Relaxed structures from a DFT study of the gas-phase ligand exchange InF3 + BH3 → InHF2 + BH2F

They can include metastable forms and fragments. Learned potentials proposed many of the starting structures.

The products' complex (1 B, 3 F, 3 H and 1 In atoms, singlet), relaxed in ωB97X-D3(BJ):
8
pbc="F F F"
In -0.828 0.053 1.237
F 0.849 0.818 0.151
F -2.206 1.309 0.767
F -0.439 -0.905 -0.639
B 0.793 -0.111 -1.054
H 1.748 -0.84 -1.021
H 0.535 0.53 -2.034
H -0.451 -0.855 2.593

An intermediate (1 B, 3 F, 3 H and 1 In atoms, singlet), relaxed in ωB97X-D3(BJ):
8
pbc="F F F"
In 0.324 0.871 -0.86
F 2.15 0.945 -1.457
F -0.875 2.338 -1.183
F 0.274 0.355 1.271
B -0.347 -0.912 0.82
H -1.509 -0.979 1.094
H 0.389 -1.849 0.927
H -0.407 -0.768 -0.611
